Relaxed structures: Fm-3m Cu(111) on P-3m1 Ho2O2Se(0001)

9 cells of Cu(111) on 4 of Ho2O2Se(0001), with [01-1] along [11-20]; the film is strained by +0.1% and +0.1% in the plane and +0.0% along its normal. The learned potential PET-MAD placed the film on the substrate, for up to three pairs of terminations. DFT then relaxed up to 6 Å on each side of the interface, with the rest of the substrate held and the rest of the film rigid, and the same atoms of each slab alone.

The interface (Cu54Ho24O24Se12), relaxed in r2SCAN+rVV10:
114
Lattice="7.5793 0 0 -3.7897 6.5639 0 0 0 44.8" pbc="T T F"
O 0 2.188 6.885
O 3.79 2.188 6.885
O -1.895 5.47 6.885
O 1.895 5.47 6.885
Ho 1.894 1.093 7.46
Ho 5.683 1.093 7.46
Ho -0.001 4.375 7.46
Ho 3.788 4.375 7.46
Se -0.001 0.002 9.46
Se 3.789 0.002 9.46
Se -1.895 3.284 9.46
Se 1.894 3.284 9.46
Ho -0.004 2.187 11.46
Ho 3.786 2.187 11.46
Ho -1.899 5.468 11.46
Ho 1.891 5.468 11.46
O 1.895 1.094 12.042
O 5.685 1.094 12.042
O 0 4.376 12.042
O 3.79 4.376 12.042
O 0 2.188 13.733
O 3.79 2.188 13.733
O -1.895 5.47 13.733
O 1.895 5.47 13.733
Ho 1.895 1.094 14.295
Ho 5.685 1.094 14.295
Ho 0 4.376 14.295
Ho 3.79 4.376 14.295
Se 0 0 16.259
Se 3.79 0 16.259
Se -1.895 3.282 16.259
Se 1.895 3.282 16.259
Ho 0 2.188 18.224
Ho 3.79 2.188 18.224
Ho -1.895 5.47 18.224
Ho 1.895 5.47 18.224
O 1.895 1.094 18.786
O 5.685 1.094 18.786
O 0 4.376 18.786
O 3.79 4.376 18.786
O 0 2.188 20.477
O 3.79 2.188 20.477
O -1.895 5.47 20.477
O 1.895 5.47 20.477
Ho 1.895 1.094 21.03
Ho 5.685 1.095 21.04
Ho -0.001 4.375 21.04
Ho 3.791 4.375 21.04
Se 0.024 0.014 22.992
Se 3.768 0.013 22.992
Se -1.894 3.283 23.03
Se 1.895 3.257 22.992
Ho 1.898 5.471 24.85
Ho 0.007 2.187 25.008
Ho 3.786 2.186 25.007
Ho -1.892 5.477 25.008
O 5.686 1.048 25.466
O 1.895 1.095 25.493
O 0.045 4.403 25.471
O 3.75 4.402 25.467
Cu 5.697 0.455 27.485
Cu 0.579 4.72 27.491
Cu 3.235 4.721 27.486
Cu 0.648 0.384 27.762
Cu 3.169 0.384 27.768
Cu 1.908 2.57 27.77
Cu -0.629 2.575 27.878
Cu 4.444 2.576 27.875
Cu -1.883 4.748 27.879
Cu 1.905 5.49 29.508
Cu 1.907 1.113 29.798
Cu 4.455 1.086 29.772
Cu 6.94 1.086 29.774
Cu 0.657 3.333 29.776
Cu 3.158 3.334 29.772
Cu -0.585 5.485 29.773
Cu 4.398 5.486 29.771
Cu -1.881 3.301 29.862
Cu 0.636 1.849 31.814
Cu 5.693 1.835 31.834
Cu 3.171 1.85 31.812
Cu -0.614 4.04 31.834
Cu 4.421 4.04 31.832
Cu 1.905 4.056 31.796
Cu -1.887 6.217 31.812
Cu 0.657 6.213 31.797
Cu 3.149 6.21 31.795
Cu 0.643 0.386 33.866
Cu 3.17 0.386 33.866
Cu 5.696 0.386 33.866
Cu -0.62 2.574 33.866
Cu 1.906 2.574 33.866
Cu 4.433 2.574 33.866
Cu -1.883 4.762 33.866
Cu 0.643 4.762 33.866
Cu 3.17 4.762 33.866
Cu -0.616 1.107 35.897
Cu 1.91 1.107 35.897
Cu 4.437 1.107 35.897
Cu -1.879 3.296 35.897
Cu 0.647 3.296 35.897
Cu 3.173 3.296 35.897
Cu -3.143 5.484 35.897
Cu -0.616 5.484 35.897
Cu 1.91 5.484 35.897
Cu 0.647 1.838 37.923
Cu 3.173 1.838 37.923
Cu 5.7 1.838 37.923
Cu -0.616 4.026 37.923
Cu 1.91 4.026 37.923
Cu 4.437 4.026 37.923
Cu -1.879 6.214 37.923
Cu 0.647 6.214 37.923
Cu 3.173 6.214 37.923

The strained slab of Fm-3m Cu(111) alone (Cu54), relaxed in r2SCAN+rVV10:
54
Lattice="7.5793 0 0 -3.7897 6.5639 0 0 0 24" pbc="T T F"
Cu 0.65 0.39 6.897
Cu 3.176 0.39 6.897
Cu 5.703 0.39 6.896
Cu -0.613 2.578 6.896
Cu 1.913 2.578 6.896
Cu 4.44 2.578 6.896
Cu -1.876 4.765 6.897
Cu 0.65 4.766 6.896
Cu 3.177 4.766 6.896
Cu -0.614 1.121 8.925
Cu 1.912 1.12 8.924
Cu 4.439 1.12 8.925
Cu -1.877 3.308 8.925
Cu 0.649 3.308 8.924
Cu 3.176 3.308 8.924
Cu -3.14 5.496 8.925
Cu -0.614 5.496 8.925
Cu 1.913 5.496 8.924
Cu 0.647 1.853 10.969
Cu 3.173 1.853 10.969
Cu 5.7 1.853 10.97
Cu -0.616 4.041 10.97
Cu 1.91 4.041 10.969
Cu 4.436 4.041 10.97
Cu -1.88 6.229 10.969
Cu 0.647 6.229 10.969
Cu 3.173 6.229 10.969
Cu 0.652 0.393 13.015
Cu 3.178 0.393 13.015
Cu 5.705 0.393 13.015
Cu -0.612 2.58 13.015
Cu 1.915 2.58 13.015
Cu 4.441 2.58 13.015
Cu -1.875 4.769 13.015
Cu 0.652 4.769 13.015
Cu 3.178 4.769 13.015
Cu -0.608 1.114 15.047
Cu 1.919 1.114 15.047
Cu 4.445 1.114 15.047
Cu -1.871 3.302 15.047
Cu 0.656 3.302 15.047
Cu 3.182 3.302 15.047
Cu -3.134 5.49 15.047
Cu -0.608 5.49 15.047
Cu 1.919 5.49 15.047
Cu 0.656 1.844 17.073
Cu 3.182 1.844 17.073
Cu 5.708 1.844 17.073
Cu -0.608 4.032 17.073
Cu 1.919 4.032 17.073
Cu 4.445 4.032 17.073
Cu -1.871 6.22 17.073
Cu 0.656 6.22 17.073
Cu 3.182 6.22 17.073
